Relaxed structures: R-3m TlBiS2(0001) on P63/mmc MoTe2(0001)

6 cells of TlBiS2(0001) on 8 of MoTe2(0001), with [1-100] along [11-20]; the film is strained by −0.1% and −0.1% in the plane and +0.2% along its normal. The learned potential PET-MAD placed the film on the substrate, for up to three pairs of terminations. DFT then relaxed up to 6 Å on each side of the interface, with the rest of the substrate held and the rest of the film rigid, and the same atoms of each slab alone.

The interface (18 Bi, 32 Mo, 36 S, 64 Te and 18 Tl atoms), relaxed in r2SCAN+rVV10:
168
Lattice="7.0916 0 0 0 12.2831 0 0 0 64" pbc="T T F"
Te 1.768 1.024 7.219
Te 5.314 1.024 7.219
Te 3.541 4.094 7.219
Te 7.087 4.094 7.219
Te 1.768 7.165 7.219
Te 5.314 7.165 7.219
Te 3.541 10.236 7.219
Te 7.087 10.236 7.219
Mo 3.539 2.048 9.008
Mo 7.085 2.048 9.008
Mo 1.766 5.119 9.008
Mo 5.312 5.119 9.008
Mo 3.539 8.19 9.008
Mo 7.085 8.19 9.008
Mo 1.766 11.26 9.008
Mo 5.312 11.26 9.008
Te 1.767 1.024 10.802
Te 5.313 1.024 10.802
Te 3.54 4.094 10.802
Te 7.086 4.094 10.802
Te 1.767 7.165 10.802
Te 5.313 7.165 10.802
Te 3.54 10.236 10.802
Te 7.086 10.236 10.802
Te 0 2.047 14.28
Te 3.546 2.047 14.28
Te 1.773 5.118 14.28
Te 5.319 5.118 14.28
Te 0 8.189 14.28
Te 3.546 8.189 14.28
Te 1.773 11.259 14.28
Te 5.319 11.259 14.28
Mo 1.773 1.024 16.075
Mo 5.319 1.024 16.075
Mo 0 4.094 16.075
Mo 3.546 4.094 16.075
Mo 1.773 7.165 16.075
Mo 5.319 7.165 16.075
Mo 0 10.236 16.075
Mo 3.546 10.236 16.075
Te 0 2.047 17.871
Te 3.546 2.047 17.871
Te 1.773 5.118 17.871
Te 5.319 5.118 17.871
Te 0 8.189 17.871
Te 3.546 8.189 17.871
Te 1.773 11.259 17.871
Te 5.319 11.259 17.871
Te 1.773 1.024 21.4
Te 5.319 1.024 21.4
Te 0 4.094 21.4
Te 3.546 4.094 21.4
Te 1.773 7.165 21.4
Te 5.319 7.165 21.4
Te 0 10.236 21.4
Te 3.546 10.236 21.4
Mo 0 2.047 23.195
Mo 3.546 2.047 23.195
Mo 1.773 5.118 23.195
Mo 5.319 5.118 23.195
Mo 0 8.189 23.195
Mo 3.546 8.189 23.195
Mo 1.773 11.259 23.195
Mo 5.319 11.259 23.195
Te 1.773 1.024 24.99
Te 5.319 1.024 24.99
Te 0 4.094 24.99
Te 3.546 4.094 24.99
Te 1.773 7.165 24.99
Te 5.319 7.165 24.99
Te 0 10.236 24.99
Te 3.546 10.236 24.99
Te 3.555 2.033 28.453
Te 7.087 2.037 28.464
Te 1.787 5.117 28.48
Te 5.329 5.129 28.46
Te 0.008 8.181 28.506
Te 3.55 8.181 28.498
Te 1.784 11.245 28.501
Te 5.329 11.226 28.483
Mo 3.581 4.074 30.249
Mo 1.783 1.041 30.259
Mo 5.311 0.995 30.255
Mo 7.083 4.091 30.252
Mo 5.316 7.15 30.288
Mo 1.785 7.158 30.295
Mo 0.003 10.232 30.297
Mo 3.567 10.222 30.295
Te 7.071 2.044 32.027
Te 1.796 5.07 32.024
Te 3.562 2.041 32.058
Te 5.328 5.1 32.075
Te 0.001 8.172 32.083
Te 3.552 8.175 32.102
Te 1.791 11.289 32.053
Te 5.329 11.258 32.096
Tl 1.412 1.864 35.319
Tl 1.212 9.976 35.343
Tl 1.207 6.115 35.358
S 2.464 4.001 37.028
S 2.476 12.049 37.048
S 6.122 1.884 37.057
S 6.041 5.998 37.138
S 2.497 8.041 37.134
S 6.046 10.06 37.137
Bi 3.702 1.888 38.647
Bi 0.122 3.928 38.607
Bi 0.119 12.129 38.615
Bi 3.667 5.976 38.688
Bi 0.093 8.03 38.691
Bi 3.667 10.079 38.692
S 1.384 1.889 40.199
S 4.826 3.89 40.191
S 4.831 8.021 40.249
S 4.83 12.175 40.196
S 1.335 5.966 40.26
S 1.334 10.087 40.266
Tl 6.045 1.887 42.337
Tl 2.499 3.934 42.337
Tl 6.045 5.981 42.337
Tl 2.499 8.028 42.337
Tl 6.045 10.075 42.337
Tl 2.499 12.123 42.337
S 3.681 1.887 44.448
S 0.135 3.934 44.448
S 3.681 5.981 44.448
S 0.135 8.028 44.448
S 3.681 10.075 44.448
S 0.135 12.123 44.448
Bi 1.317 1.887 46.021
Bi 4.863 3.934 46.021
Bi 1.317 5.981 46.021
Bi 4.863 8.028 46.021
Bi 1.317 10.075 46.021
Bi 4.863 12.123 46.021
S 6.045 1.887 47.594
S 2.499 3.934 47.594
S 6.045 5.981 47.594
S 2.499 8.028 47.594
S 6.045 10.075 47.594
S 2.499 12.123 47.594
Tl 3.681 1.887 49.704
Tl 0.135 3.934 49.704
Tl 3.681 5.981 49.704
Tl 0.135 8.028 49.704
Tl 3.681 10.075 49.704
Tl 0.135 12.123 49.704
S 1.244 1.886 51.806
S 4.929 3.931 51.833
S 1.244 5.981 51.806
S 4.929 8.025 51.833
S 1.244 10.075 51.806
S 4.929 12.12 51.833
Bi 6.048 1.885 53.381
Bi 2.509 3.933 53.397
Bi 6.048 5.98 53.381
Bi 2.509 8.028 53.397
Bi 6.048 10.074 53.381
Bi 2.509 12.122 53.397
S 3.612 1.887 54.934
S 3.612 5.981 54.934
S 3.612 10.075 54.934
S 0.203 3.929 54.979
S 0.203 8.023 54.979
S 0.203 12.117 54.979
Tl 1.376 1.885 56.825
Tl 1.376 5.979 56.825
Tl 1.376 10.073 56.825

The strained slab of R-3m TlBiS2(0001) alone (18 Bi, 36 S and 18 Tl atoms), relaxed in r2SCAN+rVV10:
72
Lattice="7.0916 0 0 0 12.2831 0 0 0 35.84" pbc="T T F"
Tl 1.263 1.881 7.187
Tl 1.263 5.975 7.187
Tl 1.263 10.07 7.187
S 2.45 3.927 8.942
S 2.45 8.021 8.942
S 2.45 12.116 8.942
S 6.101 1.881 9.002
S 6.101 5.975 9.002
S 6.101 10.069 9.002
Bi 0.118 3.928 10.526
Bi 0.118 8.023 10.526
Bi 0.118 12.117 10.526
Bi 3.669 1.881 10.564
Bi 3.669 5.976 10.564
Bi 3.669 10.07 10.564
S 1.371 1.881 12.132
S 4.816 3.927 12.09
S 1.371 5.975 12.132
S 4.816 8.022 12.09
S 1.371 10.069 12.132
S 4.816 12.116 12.09
Tl 6.048 1.878 14.235
Tl 2.502 3.925 14.235
Tl 6.048 5.972 14.235
Tl 2.502 8.019 14.235
Tl 6.048 10.066 14.235
Tl 2.502 12.114 14.235
S 3.684 1.878 16.346
S 0.138 3.925 16.346
S 3.684 5.972 16.346
S 0.138 8.019 16.346
S 3.684 10.066 16.346
S 0.138 12.114 16.346
Bi 1.32 1.878 17.919
Bi 4.866 3.925 17.919
Bi 1.32 5.972 17.919
Bi 4.866 8.019 17.919
Bi 1.32 10.066 17.919
Bi 4.866 12.114 17.919
S 6.048 1.878 19.491
S 2.502 3.925 19.491
S 6.048 5.972 19.491
S 2.502 8.019 19.491
S 6.048 10.066 19.491
S 2.502 12.114 19.491
Tl 3.684 1.878 21.602
Tl 0.138 3.925 21.602
Tl 3.684 5.972 21.602
Tl 0.138 8.019 21.602
Tl 3.684 10.066 21.602
Tl 0.138 12.114 21.602
S 1.246 1.877 23.704
S 4.931 3.922 23.731
S 1.246 5.971 23.704
S 4.931 8.016 23.731
S 1.246 10.066 23.704
S 4.931 12.11 23.731
Bi 6.051 1.876 25.279
Bi 2.511 3.924 25.294
Bi 6.051 5.971 25.279
Bi 2.511 8.019 25.294
Bi 6.051 10.065 25.279
Bi 2.511 12.113 25.294
S 3.615 1.877 26.831
S 3.615 5.972 26.831
S 3.615 10.066 26.831
S 0.206 3.919 26.877
S 0.206 8.014 26.877
S 0.206 12.108 26.877
Tl 1.378 1.875 28.723
Tl 1.378 5.97 28.723
Tl 1.378 10.064 28.723
